Relaxed structures from a DFT study of a free-standing (110) film of 12 cation layers cut from anatase (I41/amd) TiO2; bare

They can include metastable forms, forms that only their symmetry keeps from distorting, and reference structures, such as a clean host or a free molecule. Many lattices were held, and may come from another functional. Learned potentials proposed many of the starting structures, and made any amorphous part.

A film (24 O and 12 Ti atoms), relaxed in r2SCAN+rVV10:
36
Lattice="5.3382 0 0 2.6691 4.7649 0 0 0 29.2" pbc="T T F"
O 2.928 1.793 7.021
O 5.375 3.033 7.284
Ti 2.613 0.055 7.603
Ti 3.979 2.428 8.379
O 3.714 4.48 8.42
O 3.797 0.44 8.876
O 5.364 2.013 9.882
O 2.669 2.841 9.875
Ti 5.315 0.038 10.052
O 1.407 0.402 11.196
Ti 1.346 2.394 11.174
O 6.748 4.359 11.379
O 2.658 1.968 12.599
O 5.316 2.771 12.565
Ti 5.334 4.764 12.663
Ti 4.005 2.381 13.876
O 3.966 4.36 13.902
O 3.962 0.397 13.983
O 5.373 1.986 15.217
Ti 5.33 0.002 15.325
O 2.7 2.787 15.298
Ti 6.671 2.384 16.537
O 1.339 0.414 16.601
O 6.688 4.377 16.635
O 5.257 2.788 17.822
O 2.59 1.981 18.004
Ti 5.32 4.753 18.027
Ti 4.021 2.344 19.148
O 3.971 0.37 19.318
O 3.998 4.306 19.325
O 5.539 1.943 20.325
O 2.953 2.667 20.78
Ti 2.687 4.72 20.821
Ti 1.385 2.327 21.597
O 6.629 4.114 21.916
O 1.069 0.589 22.179
